Relaxed structures: WSSe on Mo0.75W0.25S2

In the stack, the two sheets are strained by up to about 3% to share a cell.

The stack (Mo9S37Se13W16), relaxed in r2SCAN+rVV10:
75
Lattice="11.3409 0 0 -5.6705 9.8215 0 0 0 23.8222" pbc="T T F"
S 3.786 0 7.031
S 9.451 0 7.029
S 0.942 1.642 7.031
S 6.612 1.631 7.031
S -1.884 3.274 7.031
S 3.78 3.274 7.029
S 0.942 4.905 7.03
S 6.612 4.917 7.031
S -1.89 6.548 7.028
S 3.787 6.548 7.031
S 0.942 8.19 7.031
S 6.612 8.179 7.032
W 5.669 0.001 8.557
Mo 11.333 0 8.559
Mo 2.84 1.644 8.558
Mo 8.509 1.63 8.558
W 0 3.273 8.557
Mo 5.664 3.274 8.557
Mo -2.832 4.916 8.557
Mo 2.84 4.905 8.556
Mo -0.008 6.548 8.556
W 5.671 6.548 8.559
Mo -2.832 8.178 8.558
Mo 2.838 8.192 8.557
S 3.786 0 10.086
S 9.449 0.001 10.089
S 0.945 1.642 10.084
S 6.611 1.632 10.088
S -1.883 3.27 10.084
S 3.785 3.276 10.087
S 0.944 4.904 10.077
S 6.613 4.915 10.087
S -1.892 6.543 10.084
S 3.787 6.552 10.082
S 0.937 8.192 10.081
S 6.612 8.179 10.087
Se 5.11 0.422 13.555
Se 8.161 1.178 13.554
Se -0.129 1.934 13.558
Se 2.925 2.686 13.558
Se 5.979 3.443 13.553
Se -2.309 4.202 13.558
Se 0.745 4.956 13.564
Se 3.799 5.706 13.56
Se 6.853 6.466 13.555
Se -1.432 7.224 13.56
Se 1.622 7.976 13.561
Se 4.672 8.731 13.555
Se -3.615 9.489 13.555
W 0.309 0.17 15.292
W 3.364 0.924 15.293
W 6.417 1.681 15.292
W 9.469 2.437 15.294
W 1.182 3.191 15.295
W 4.235 3.946 15.294
W 7.288 4.703 15.293
W -1 5.46 15.296
W 2.056 6.214 15.296
W 5.108 6.97 15.294
W -3.18 7.726 15.293
W -0.124 8.481 15.294
W 2.928 9.236 15.294
S 5.108 0.422 16.856
S 8.161 1.177 16.856
S -0.126 1.932 16.857
S 2.927 2.687 16.857
S 5.981 3.444 16.856
S -2.308 4.199 16.857
S 0.746 4.956 16.858
S 3.8 5.71 16.857
S 6.853 6.466 16.856
S -1.435 7.222 16.857
S 1.62 7.976 16.858
S 4.673 8.733 16.857
S -3.616 9.488 16.856
